Relaxed structures from a DFT study of these cases:
- an O vacancy with added Cl near the interface of amorphous Al2O3 on bixbyite In2O3(001)
- an O vacancy near the interface of amorphous Al2O3 on bixbyite In2O3(001)

They can include metastable forms and reference structures, such as a clean host or a free molecule. Learned potentials proposed many of the starting structures, and made any amorphous part.

A periodic cell (Al44In48O137, charge +2), relaxed in r2SCAN:
229
Lattice="10.1571 0 0 0 10.1571 0 0 0 26.5713" pbc="T T T"
O 6.553 4.128 0.072
O 1.993 4.56 0.302
O 3.908 9.525 0.338
In 2.703 7.829 0.96
In 7.91 2.763 1.108
In 0.111 5.02 1.092
In 0.237 9.884 1.07
In 5.318 0.627 1.244
In 7.627 7.808 1.153
In 2.74 2.828 1.251
In 5.37 5.488 1.255
O 9.34 1.302 2.083
O 1.227 6.495 2.144
O 6.335 9.155 2.135
O 4.242 4.08 2.226
O 4.032 6.845 2.341
O 1.747 9.224 2.413
O 3.699 1.385 2.55
O 8.769 4.189 2.479
O 6.816 6.39 2.526
O 9.101 8.716 2.471
O 6.537 1.805 2.614
O 1.405 3.683 2.695
In 7.851 0.182 3.316
In 2.686 5.299 3.311
In 10.005 2.724 3.677
In 0.508 7.817 3.65
In 5.543 7.815 3.666
In 4.953 2.73 3.762
In 2.693 0.206 3.99
In 7.82 5.279 4.055
O 1.377 1.752 4.835
O 6.473 3.735 4.834
O 9.135 6.861 4.804
O 4.034 8.78 4.767
O 8.771 1.32 4.867
O 3.687 4.195 4.905
O 1.761 6.407 4.885
O 6.819 9.249 4.855
O 6.347 6.496 5.238
O 1.282 9.16 5.213
O 4.13 1.391 5.282
O 9.236 4.082 5.259
In 0.183 0.545 6.211
In 7.811 2.747 6.217
In 2.714 2.759 6.211
In 5.247 4.96 6.226
In 0.189 5.635 6.208
In 2.703 7.831 6.209
In 7.782 7.834 6.197
In 5.26 10.02 6.199
O 6.368 1.416 7.186
O 1.293 4.098 7.208
O 4.133 6.499 7.206
O 9.213 9.171 7.172
O 1.75 1.331 7.588
O 9.143 1.779 7.643
O 6.827 4.176 7.564
O 8.762 6.412 7.557
O 6.445 8.806 7.631
O 3.674 9.261 7.559
O 4.054 3.722 7.668
O 1.372 6.868 7.653
In 7.783 0.223 8.381
In 2.714 5.295 8.406
In 0.537 2.74 8.746
In 5.609 2.766 8.748
In 9.978 7.835 8.73
In 4.89 7.864 8.742
In 2.714 0.224 9.102
In 7.798 5.289 9.076
O 6.429 6.871 9.84
O 4.05 1.819 9.918
O 9.15 3.695 9.877
O 1.347 8.807 9.891
O 8.757 9.276 9.921
O 6.824 1.341 9.952
O 1.769 4.171 9.978
O 3.655 6.44 9.965
O 6.408 4.115 10.336
O 9.206 6.473 10.338
O 1.291 1.41 10.378
O 4.113 9.224 10.361
In 0.189 4.908 11.247
In 5.228 5.644 11.234
In 7.761 7.856 11.208
In 5.22 0.674 11.318
In 2.728 2.748 11.335
In 7.821 2.73 11.269
In 2.685 7.864 11.267
In 0.153 10.029 11.285
O 6.344 9.265 12.149
O 4.159 4.13 12.232
O 1.274 6.441 12.285
O 9.216 1.379 12.4
O 6.697 6.508 12.612
O 9.116 8.773 12.617
O 6.486 1.909 12.719
O 1.359 3.65 12.738
O 8.862 4.109 12.653
O 3.971 6.929 12.732
O 1.702 9.216 12.706
O 3.7 1.42 12.844
In 7.734 0.136 13.431
In 2.704 5.283 13.402
In 0.433 7.723 13.737
In 5.447 8.032 13.652
In 10.1 2.644 13.892
In 4.971 2.911 13.948
In 7.81 5.301 13.898
In 2.627 0.183 14.211
O 8.929 6.814 14.698
O 6.968 8.829 14.814
O 3.458 4.05 14.882
O 6.249 4.476 14.904
O 4.27 9.279 14.868
O 1.052 1.248 15.102
O 8.708 0.719 15.266
O 5.993 1.54 15.347
O 1.874 6.188 15.251
O 8.815 3.364 15.494
O 0.881 8.667 15.563
Al 7.985 7.847 15.809
Al 7.634 1.975 15.879
Al 4.897 0.287 16.064
Al 10.092 10.106 16.151
O 3.395 1.222 16.279
O 1.206 3.705 16.319
Al 2.687 4.818 16.267
Al 6.149 4.979 16.578
Al 1.846 1.994 16.716
O 6.896 6.723 16.665
Al 1.221 7.056 16.718
Al 9.709 4.339 16.799
O 9.763 6.12 17.138
O 8.875 8.808 17.058
O 4.672 4.228 17.166
O 7.669 4.535 17.477
O 5.633 9.719 17.508
O 0.608 0.911 17.563
O 7.373 1.861 17.6
O 2.456 5.921 17.67
O 1.204 8.28 18.097
Al 7.944 6.192 18.163
O 2.408 2.821 18.372
Al 4.169 3.204 18.512
O 9.696 3.654 18.485
Al 9.672 8.341 18.595
Al 6.435 0.734 18.693
Al 7.963 3.136 18.697
Al 5.717 8.22 18.677
O 4.01 7.847 18.817
O 6.379 6.562 19.088
O 4.912 1.707 19.272
Al 2.505 8.621 19.283
Al 0.758 0.731 19.35
Al 1.093 3.561 19.397
Al 3.12 6.082 19.376
O 8.894 7.02 19.483
O 6.731 9.374 19.645
O 2.432 0.181 19.701
O 6.745 3.866 19.701
O 4.19 4.544 19.678
O 9.643 9.678 19.73
O 7.653 1.508 19.995
O 1.781 4.918 20.237
O 0.39 2.17 20.315
O 2.096 7.314 20.358
Al 5.943 5.397 20.488
Al 3.94 0.981 20.75
Al 8.132 9.922 20.776
Al 6.486 2.622 20.992
O 4.428 6.377 21.121
Al 8.564 6.837 21.294
Al 3.761 4.194 21.449
O 3.129 2.459 21.497
O 7.295 5.72 21.643
O 5.572 1.242 21.721
Al 9.356 2.325 21.715
Al 1.653 6.172 21.703
O 5.475 3.991 21.814
O 7.87 8.421 21.836
O 3.752 9.529 21.757
O 10.039 6.156 22.045
O 9.106 0.604 22.102
O 7.822 3.049 22.067
Al 4.023 7.739 22.184
O 0.209 3.453 22.607
O 2.555 4.697 22.64
O 1.489 1 22.926
Al 1.888 2.883 22.856
O 2.445 7.359 22.883
Al 6.943 4.322 23.072
Al 2.942 0.024 23.195
Al 0.018 0.102 23.439
Al 6.935 8.338 23.404
Al 5.736 1.224 23.493
Al 9.956 5.013 23.464
O 5.213 7.81 23.514
O 0.127 8.591 23.953
O 6.91 10.074 24.006
O 4.106 0.977 24.101
O 6.183 2.784 24.134
O 6.132 5.476 24.145
O 8.419 4.721 24.174
O 7.963 7.408 24.458
O 1.76 3.171 24.631
O 0.91 5.887 24.57
Al 1.782 7.744 24.565
O 2.505 9.4 24.658
O 9.532 1.106 24.804
Al 4.846 6.426 24.902
Al 2.376 4.913 25.206
O 4.154 4.644 25.322
Al 7.478 5.816 25.307
Al 7.951 0.419 25.392
Al 9.456 7.823 25.415
O 3.154 6.858 25.478
Al 0.523 2.304 25.593
Al 5.316 3.324 25.573
Al 3.254 0.528 25.751
O 6.037 6.796 26.295
O 0.896 8.117 26.326
O 8.627 9.207 26.315
O 4.262 2.063 26.426
O 1.63 1.215 26.545
O 6.964 1.263 26.508
O 9.632 3.297 26.543
O 8.814 6.388 26.556

A periodic cell (Al44In48O137, charge +1, net moment 1 μB), relaxed in r2SCAN:
229
Lattice="10.1571 0 0 0 10.1571 0 0 0 26.5713" pbc="T T T"
O 6.499 4.033 0.137
O 1.976 4.521 0.28
O 3.888 9.476 0.344
In 2.683 7.78 0.948
In 7.888 2.701 1.123
In 0.095 4.964 1.093
In 7.611 7.765 1.143
In 0.222 9.845 1.067
In 2.717 2.789 1.242
In 5.296 0.581 1.25
In 5.359 5.442 1.263
O 9.323 1.253 2.1
O 1.202 6.449 2.142
O 6.315 9.107 2.134
O 4.206 4.044 2.235
O 4.01 6.802 2.332
O 1.724 9.18 2.414
O 8.742 4.146 2.488
O 6.798 6.354 2.529
O 9.078 8.673 2.47
O 3.667 1.344 2.55
O 6.507 1.752 2.631
O 1.373 3.642 2.684
In 7.829 0.134 3.326
In 2.656 5.259 3.315
In 9.974 2.689 3.688
In 0.479 7.774 3.651
In 5.513 7.777 3.667
In 4.918 2.689 3.768
In 2.656 0.17 3.994
In 7.788 5.24 4.064
O 1.341 1.718 4.842
O 6.435 3.698 4.84
O 9.099 6.829 4.811
O 3.996 8.739 4.76
O 8.735 1.286 4.878
O 3.649 4.156 4.911
O 1.723 6.369 4.886
O 6.783 9.21 4.857
O 6.309 6.456 5.242
O 1.237 9.127 5.214
O 4.087 1.355 5.284
O 9.199 4.048 5.269
In 0.142 0.513 6.227
In 2.672 2.727 6.225
In 7.766 2.714 6.233
In 5.206 4.921 6.24
In 0.145 5.607 6.225
In 2.656 7.798 6.215
In 7.744 7.799 6.209
In 5.218 9.984 6.203
O 6.322 1.383 7.188
O 1.248 4.068 7.22
O 4.081 6.459 7.202
O 9.167 9.143 7.188
O 3.625 9.232 7.545
O 1.698 1.312 7.594
O 6.78 4.142 7.58
O 8.712 6.378 7.567
O 6.4 8.77 7.63
O 9.099 1.754 7.657
O 4.006 3.686 7.68
O 1.321 6.838 7.659
In 7.736 0.192 8.401
In 2.662 5.261 8.431
In 4.845 7.818 8.734
In 0.477 2.728 8.77
In 5.554 2.727 8.774
In 9.922 7.804 8.76
In 2.662 0.205 9.101
In 7.734 5.271 9.101
O 6.377 6.845 9.849
O 6.778 1.314 9.95
O 9.084 3.68 9.913
O 1.296 8.805 9.866
O 3.992 1.783 9.951
O 1.691 4.153 10.002
O 3.618 6.397 9.969
O 8.692 9.244 9.953
O 4.075 9.185 10.306
O 1.225 1.405 10.384
O 6.326 4.087 10.351
O 9.14 6.462 10.35
In 2.655 7.856 11.249
In 5.186 0.561 11.308
In 7.758 2.736 11.309
In 0.091 4.897 11.302
In 5.202 5.639 11.288
In 7.669 7.824 11.267
In 0.083 10.031 11.297
In 2.651 2.732 11.358
O 1.231 6.436 12.232
O 6.25 9.164 12.249
O 4.08 4.114 12.306
O 9.15 1.385 12.434
O 6.42 1.804 12.648
O 6.718 6.418 12.64
O 9.032 8.769 12.647
O 1.648 9.203 12.622
O 3.959 6.933 12.7
O 3.63 1.393 12.837
O 1.328 3.714 12.794
O 8.722 4.172 12.754
In 2.693 5.354 13.405
In 7.636 0.136 13.482
In 0.315 7.68 13.645
In 4.945 2.796 13.852
In 9.978 2.756 13.907
In 5.454 7.799 13.913
In 2.568 0.113 14.196
In 7.508 5.21 14.205
O 8.883 6.719 14.947
O 7.01 8.857 14.88
O 4.262 9.261 14.897
O 1.032 1.41 15.008
O 1.764 6.592 15.084
O 3.412 4.505 15.186
O 8.665 0.816 15.333
O 6.021 1.508 15.27
O 5.793 6.029 15.279
O 0.959 9.02 15.266
O 8.582 3.519 15.483
Al 7.557 2.055 15.938
Al 7.989 7.928 15.931
Al 0.001 0.18 16.037
Al 4.871 0.336 16.032
O 3.375 1.306 16.088
O 1.046 3.748 16.134
Al 4.7 5.087 16.301
Al 2.053 5.233 16.288
Al 0.938 7.614 16.402
Al 1.876 2.134 16.597
Al 9.664 4.514 16.824
O 9.368 8.617 16.91
O 5.234 3.67 17.116
O 0.494 6.005 17.112
O 7.039 7.554 17.333
O 0.701 0.982 17.49
O 8.007 4.928 17.495
O 3.35 5.717 17.458
O 5.6 9.935 17.527
O 7.473 1.97 17.672
O 1.403 8.355 17.985
O 2.478 2.881 18.235
Al 4.28 3.145 18.448
O 9.803 3.643 18.427
Al 7.624 6.317 18.427
Al 8.014 3.423 18.542
Al 5.864 8.294 18.511
Al 9.872 8.233 18.628
Al 6.525 0.808 18.729
O 4.157 7.901 18.803
Al 2.644 8.636 19.221
Al 0.842 0.714 19.265
Al 1.171 3.526 19.343
Al 3.453 6.114 19.325
O 5.015 1.742 19.378
O 6.233 6.567 19.393
O 8.948 6.974 19.478
O 4.344 4.469 19.634
O 6.859 9.381 19.553
O 2.527 0.192 19.654
O 9.752 9.629 19.669
O 6.925 3.902 19.767
O 7.726 1.433 20.111
O 1.943 4.864 20.161
O 2.158 7.275 20.209
O 0.463 2.129 20.251
Al 5.97 5.303 20.616
Al 8.204 9.87 20.728
Al 3.989 0.963 20.76
Al 6.518 2.563 20.975
O 4.332 6.258 21.148
Al 8.595 6.781 21.307
Al 3.736 4.165 21.378
O 3.132 2.421 21.477
Al 9.318 2.255 21.587
Al 1.718 6.129 21.584
O 3.77 9.483 21.75
O 5.578 1.201 21.755
O 5.475 3.933 21.821
O 7.335 5.677 21.75
O 7.902 8.375 21.806
O 10.102 6.102 21.977
O 9.184 0.534 22.062
O 7.811 2.957 22.128
Al 4.023 7.697 22.168
O 0.189 3.391 22.505
O 2.531 4.646 22.609
Al 1.866 2.845 22.807
O 2.427 7.331 22.812
O 1.523 0.968 22.948
Al 6.981 4.23 23.116
Al 2.969 10.146 23.188
Al 0.042 0.075 23.427
Al 10.004 4.951 23.402
Al 6.957 8.293 23.366
Al 5.757 1.182 23.505
O 5.241 7.723 23.473
O 0.139 8.56 23.947
O 6.922 10.016 24
O 4.128 0.925 24.12
O 6.203 2.726 24.181
O 8.478 4.683 24.177
O 6.161 5.39 24.182
O 7.981 7.378 24.439
O 0.906 5.873 24.544
Al 1.786 7.688 24.51
O 1.692 3.167 24.591
O 2.531 9.334 24.636
O 9.524 1.061 24.795
Al 4.859 6.351 24.893
Al 2.36 4.88 25.179
O 4.137 4.583 25.3
Al 7.524 5.8 25.275
Al 7.953 0.364 25.388
O 3.16 6.803 25.433
Al 9.479 7.782 25.404
Al 0.499 2.271 25.575
Al 5.297 3.27 25.589
Al 3.245 0.471 25.744
O 6.045 6.742 26.292
O 0.906 8.082 26.321
O 8.636 9.155 26.311
O 4.241 2.011 26.434
O 1.618 1.177 26.519
O 6.963 1.18 26.526
O 9.613 3.235 26.564
O 8.819 6.35 26.551

A periodic cell (Al44In48O137), relaxed in r2SCAN:
229
Lattice="10.1571 0 0 0 10.1571 0 0 0 26.5713" pbc="T T T"
O 9.591 3.16 0.007
O 6.567 3.988 0.155
O 1.965 4.508 0.19
O 3.874 9.39 0.333
In 2.649 7.704 0.926
In 0.106 4.918 1.038
In 7.598 7.701 1.146
In 0.211 9.782 1.082
In 7.887 2.65 1.162
In 2.718 2.788 1.186
In 5.309 5.381 1.191
In 5.264 0.517 1.266
O 9.316 1.2 2.112
O 1.185 6.402 2.13
O 6.309 9.058 2.131
O 4.199 3.997 2.226
O 3.991 6.751 2.3
O 1.719 9.118 2.413
O 3.645 1.314 2.532
O 8.76 4.12 2.487
O 6.759 6.291 2.504
O 9.066 8.619 2.467
O 6.492 1.698 2.64
O 1.375 3.607 2.641
In 7.824 0.092 3.332
In 2.647 5.22 3.304
In 0.479 7.732 3.649
In 5.497 7.727 3.649
In 9.981 2.669 3.68
In 4.908 2.659 3.759
In 2.646 0.143 3.979
In 7.783 5.213 4.045
O 3.993 8.713 4.74
O 1.343 1.704 4.831
O 6.431 3.675 4.823
O 9.092 6.803 4.801
O 6.775 9.175 4.846
O 8.736 1.266 4.869
O 3.647 4.135 4.899
O 1.723 6.345 4.876
O 6.309 6.434 5.227
O 1.233 9.11 5.205
O 4.078 1.331 5.269
O 9.202 4.03 5.26
In 0.145 0.502 6.224
In 2.676 2.714 6.221
In 7.769 2.702 6.224
In 5.206 4.905 6.231
In 0.141 5.591 6.225
In 2.656 7.785 6.209
In 7.741 7.779 6.204
In 5.22 9.97 6.189
O 6.322 1.376 7.161
O 1.261 4.063 7.205
O 4.085 6.454 7.187
O 9.166 9.131 7.174
O 3.623 9.231 7.529
O 1.704 1.305 7.582
O 9.111 1.747 7.643
O 6.788 4.141 7.561
O 8.717 6.374 7.556
O 1.32 6.834 7.648
O 6.4 8.766 7.612
O 4.012 3.683 7.667
In 7.739 0.188 8.389
In 2.671 5.266 8.432
In 4.842 7.829 8.729
In 0.492 2.731 8.764
In 5.568 2.734 8.771
In 9.93 7.81 8.761
In 2.678 0.219 9.101
In 7.737 5.278 9.096
O 6.389 6.862 9.819
O 6.794 1.328 9.913
O 4.004 1.797 9.933
O 9.102 3.701 9.87
O 1.307 8.818 9.859
O 8.706 9.256 9.943
O 1.694 4.167 9.987
O 3.616 6.436 9.953
O 6.34 4.1 10.342
O 9.148 6.476 10.335
O 4.086 9.207 10.299
O 1.249 1.423 10.375
In 5.192 0.586 11.316
In 7.81 2.74 11.273
In 0.109 4.923 11.299
In 5.21 5.682 11.273
In 7.675 7.841 11.267
In 2.661 7.889 11.265
In 0.104 10.048 11.297
In 2.679 2.761 11.368
O 4.041 4.199 12.222
O 1.235 6.474 12.239
O 6.261 9.183 12.235
O 9.202 1.402 12.43
O 6.493 1.768 12.577
O 6.702 6.469 12.614
O 9.051 8.787 12.636
O 1.67 9.26 12.628
O 8.752 4.181 12.699
O 3.952 6.986 12.713
O 3.721 1.5 12.842
O 1.351 3.75 12.798
In 2.701 5.388 13.421
In 7.663 0.158 13.479
In 5.236 3.034 13.745
In 0.302 7.693 13.666
In 9.983 2.818 13.893
In 5.444 7.867 13.913
In 2.594 0.235 14.163
In 7.356 5.124 14.151
O 8.834 6.651 14.898
O 7.032 8.886 14.866
O 4.287 9.401 14.873
O 1.069 1.514 15.021
O 1.725 6.671 15.114
O 6.094 1.609 15.237
O 3.42 4.66 15.225
O 8.687 0.858 15.316
O 0.95 9.099 15.262
O 5.804 6.221 15.362
O 8.714 3.538 15.549
Al 7.622 2.122 15.942
Al 7.939 7.846 15.873
Al 0.041 0.288 15.99
Al 4.885 0.524 15.959
O 3.378 1.407 16.168
O 1.129 3.847 16.245
Al 4.745 5.17 16.307
Al 2.11 5.358 16.357
Al 0.876 7.693 16.404
Al 1.888 2.226 16.66
Al 9.717 4.582 16.871
O 9.321 8.538 16.861
O 5.208 3.751 17.186
O 0.519 6.089 17.182
O 6.987 7.628 17.339
O 5.662 10.138 17.436
O 0.675 1.044 17.497
O 8.023 4.979 17.512
O 3.465 5.856 17.489
O 7.536 2.053 17.686
O 1.318 8.453 17.993
Al 5.85 8.582 18.295
O 2.455 2.921 18.355
Al 7.455 6.33 18.401
Al 4.253 3.198 18.508
O 9.836 3.767 18.544
Al 8.053 3.5 18.573
Al 9.759 8.23 18.581
Al 6.554 0.927 18.725
O 4.225 8.134 18.747
Al 3.983 6.312 19.249
O 5.941 6.325 19.208
Al 2.619 8.641 19.152
Al 0.802 0.693 19.258
O 5.007 1.767 19.409
Al 1.173 3.52 19.503
O 8.77 7.013 19.465
O 6.837 9.43 19.491
O 2.484 0.17 19.676
O 4.238 4.475 19.742
O 9.693 9.609 19.662
O 6.901 3.868 19.784
O 2.288 7.148 20.014
O 7.704 1.429 20.128
O 0.411 2.08 20.282
Al 5.929 5.214 20.649
O 1.866 4.649 20.667
Al 8.157 9.885 20.72
Al 3.974 0.94 20.764
Al 6.508 2.534 20.998
O 4.454 6.34 21.173
Al 8.508 6.813 21.287
Al 1.607 6.272 21.391
O 3.105 2.34 21.523
Al 3.642 4.12 21.493
Al 9.349 2.24 21.655
O 7.289 5.683 21.711
O 5.579 1.156 21.773
O 5.46 3.881 21.847
O 7.813 8.395 21.796
O 3.755 9.451 21.757
O 10.039 6.155 21.913
O 9.144 0.51 22.084
O 7.825 2.954 22.136
Al 4.033 7.687 22.203
O 0.244 3.369 22.58
O 2.376 7.267 22.698
Al 1.918 2.757 22.939
O 1.481 0.897 22.962
Al 6.942 4.184 23.129
O 2.859 4.387 23.086
Al 2.941 10.109 23.18
Al 0.004 0.017 23.433
Al 9.975 4.957 23.35
Al 6.918 8.287 23.383
Al 5.719 1.148 23.522
O 5.214 7.725 23.531
O 0.121 8.498 23.926
O 6.885 9.992 24.029
O 4.087 0.885 24.127
O 8.454 4.679 24.138
O 6.185 2.688 24.198
O 6.131 5.362 24.17
O 7.965 7.355 24.418
O 0.911 5.81 24.468
Al 1.763 7.59 24.454
O 2.529 9.239 24.601
O 1.704 2.972 24.707
O 9.489 0.986 24.813
Al 4.865 6.33 24.913
Al 2.444 4.749 25.027
Al 7.512 5.775 25.258
O 3.154 6.727 25.319
Al 7.919 0.316 25.415
Al 9.463 7.743 25.398
Al 0.464 2.159 25.627
O 4.234 4.569 25.576
Al 3.214 0.385 25.744
Al 5.345 3.193 25.661
O 6.068 6.725 26.283
O 0.897 8.012 26.296
O 8.618 9.104 26.32
O 4.237 1.93 26.441
O 6.932 1.147 26.542
O 8.816 6.307 26.522
O 1.587 1.054 26.558

A periodic cell (Al44In48O137), relaxed in r2SCAN:
229
Lattice="10.1571 0 0 0 10.1571 0 0 0 26.5713" pbc="T T T"
O 9.603 3.156 0
O 6.584 3.99 0.146
O 1.974 4.503 0.176
O 3.883 9.394 0.322
In 2.659 7.71 0.919
In 0.118 4.917 1.031
In 7.602 7.702 1.139
In 0.216 9.786 1.079
In 7.896 2.652 1.156
In 2.726 2.788 1.178
In 5.311 5.38 1.179
In 5.27 0.522 1.256
O 9.32 1.204 2.11
O 1.189 6.405 2.123
O 6.313 9.062 2.121
O 4.201 4.001 2.221
O 3.995 6.754 2.293
O 1.722 9.12 2.408
O 3.648 1.317 2.524
O 8.762 4.126 2.482
O 6.757 6.295 2.496
O 9.067 8.623 2.461
O 6.492 1.706 2.633
O 1.377 3.611 2.632
In 7.825 0.1 3.327
In 2.645 5.226 3.298
In 0.477 7.736 3.642
In 5.491 7.737 3.639
In 9.976 2.681 3.676
In 4.907 2.665 3.754
In 2.639 0.153 3.972
In 7.777 5.222 4.037
O 3.985 8.721 4.734
O 1.335 1.714 4.823
O 6.422 3.69 4.82
O 9.083 6.814 4.796
O 6.766 9.189 4.836
O 8.725 1.282 4.866
O 3.64 4.145 4.894
O 1.716 6.353 4.873
O 6.298 6.447 5.22
O 1.223 9.121 5.197
O 4.065 1.344 5.261
O 9.193 4.043 5.258
In 0.133 0.515 6.218
In 2.662 2.728 6.215
In 7.755 2.722 6.223
In 5.192 4.924 6.227
In 0.127 5.607 6.223
In 2.642 7.798 6.205
In 7.729 7.795 6.194
In 5.206 9.984 6.177
O 6.3 1.399 7.151
O 1.245 4.079 7.207
O 4.069 6.47 7.191
O 9.149 9.147 7.163
O 3.605 9.252 7.523
O 1.685 1.326 7.572
O 9.093 1.765 7.64
O 6.768 4.164 7.567
O 8.695 6.39 7.555
O 1.302 6.847 7.646
O 6.381 8.782 7.599
O 3.99 3.705 7.663
In 7.712 0.211 8.368
In 2.648 5.28 8.435
In 4.821 7.855 8.722
In 0.467 2.757 8.761
In 5.542 2.763 8.77
In 9.902 7.817 8.758
In 2.661 0.245 9.095
In 7.707 5.314 9.106
O 6.359 6.905 9.83
O 1.276 8.839 9.836
O 6.767 1.353 9.899
O 3.976 1.833 9.934
O 9.074 3.739 9.857
O 8.664 9.271 9.915
O 1.657 4.198 10.006
O 3.595 6.452 9.955
O 1.236 1.441 10.349
O 4.064 9.228 10.3
O 6.303 4.139 10.352
O 9.114 6.503 10.356
In 2.622 7.89 11.236
In 0.043 10.087 11.249
In 5.183 0.623 11.299
In 7.79 2.77 11.258
In 0.057 4.922 11.336
In 5.179 5.729 11.289
In 7.638 7.906 11.274
In 2.617 2.788 11.377
O 3.98 4.25 12.223
O 1.194 6.487 12.246
O 9.181 1.467 12.319
O 6.236 9.258 12.288
O 6.464 1.822 12.575
O 6.662 6.543 12.613
O 9.007 8.855 12.624
O 1.615 9.266 12.562
O 8.703 4.199 12.726
O 3.704 1.529 12.807
O 3.903 7.057 12.755
O 1.268 3.725 12.858
In 2.639 5.409 13.437
In 7.671 0.289 13.556
In 0.247 7.741 13.639
In 5.206 3.091 13.686
In 5.414 7.99 13.923
In 2.578 0.195 14.022
In 9.875 2.752 14.004
In 7.382 5.232 14.119
O 8.805 6.78 14.874
O 6.991 9.01 14.924
O 4.223 9.587 14.979
O 8.973 1.028 15.053
O 1.392 1.525 15.131
O 1.706 6.656 15.119
O 3.386 4.63 15.234
O 0.961 9.1 15.228
O 6.057 1.747 15.286
O 5.741 6.333 15.307
O 8.54 3.735 15.571
Al 7.939 7.961 15.89
Al 0.139 0.361 15.955
Al 4.904 0.65 16.074
Al 6.936 2.972 16.225
Al 4.72 5.261 16.227
O 1.057 3.837 16.261
Al 2.058 5.341 16.361
Al 0.855 7.707 16.377
O 3.688 1.776 16.768
Al 1.943 2.275 16.762
Al 9.672 4.582 16.919
O 9.329 8.603 16.872
O 5.461 3.849 17.036
O 0.469 6.107 17.175
O 7.015 7.592 17.342
O 5.732 10.102 17.444
O 0.719 1.06 17.522
O 3.473 5.809 17.464
O 8.007 4.904 17.628
O 7.489 2.135 17.683
O 1.347 8.443 17.963
Al 4.254 3.056 18.294
Al 5.887 8.553 18.321
O 2.412 3.036 18.411
Al 7.484 6.314 18.431
O 9.878 3.793 18.619
Al 9.791 8.238 18.577
Al 6.613 0.914 18.704
Al 8.151 3.408 18.732
O 4.247 8.095 18.729
Al 2.646 8.63 19.127
Al 4 6.249 19.226
O 5.97 6.354 19.243
Al 0.84 0.702 19.276
O 5.067 1.758 19.384
O 8.8 7.021 19.471
O 6.888 9.43 19.501
Al 1.194 3.542 19.584
O 4.306 4.404 19.618
O 2.526 0.166 19.654
O 9.744 9.605 19.677
O 6.944 3.871 19.832
O 2.286 7.155 20.004
O 7.776 1.458 20.087
O 0.437 2.075 20.317
Al 5.949 5.183 20.634
Al 4.008 0.941 20.735
O 1.926 4.674 20.709
Al 8.203 9.883 20.721
Al 6.519 2.524 20.99
O 4.409 6.244 21.162
Al 8.521 6.809 21.289
Al 3.669 4.133 21.448
Al 1.62 6.296 21.393
O 3.132 2.335 21.496
Al 9.381 2.231 21.694
O 7.29 5.69 21.718
O 3.787 9.427 21.733
O 5.617 1.133 21.753
O 5.473 3.864 21.837
O 7.841 8.394 21.795
O 10.053 6.146 21.909
O 9.16 0.502 22.096
O 7.843 2.933 22.142
Al 4.05 7.652 22.172
O 0.282 3.368 22.588
O 2.396 7.271 22.697
O 1.507 0.883 22.941
Al 1.97 2.747 22.937
Al 6.955 4.177 23.121
O 2.919 4.351 23.097
Al 2.967 10.085 23.157
Al 9.997 4.953 23.349
Al 0.035 0.004 23.436
Al 6.936 8.279 23.373
Al 5.737 1.14 23.508
O 5.235 7.699 23.494
O 0.136 8.483 23.92
O 6.897 9.983 24.025
O 4.103 0.874 24.105
O 8.473 4.675 24.13
O 6.198 2.679 24.19
O 6.145 5.346 24.172
O 7.977 7.348 24.414
O 0.944 5.797 24.455
Al 1.782 7.585 24.458
O 2.537 9.241 24.591
O 1.731 2.949 24.706
O 9.509 0.979 24.806
Al 4.881 6.323 24.906
Al 2.468 4.729 25.012
Al 7.527 5.766 25.256
O 3.178 6.733 25.315
Al 7.933 0.314 25.407
Al 9.474 7.74 25.395
Al 0.479 2.155 25.624
O 4.252 4.571 25.59
Al 3.223 0.387 25.728
Al 5.362 3.192 25.652
O 6.082 6.726 26.275
O 0.911 8.004 26.285
O 8.632 9.102 26.314
O 4.247 1.929 26.426
O 6.946 1.146 26.535
O 8.83 6.304 26.518
O 1.595 1.048 26.558
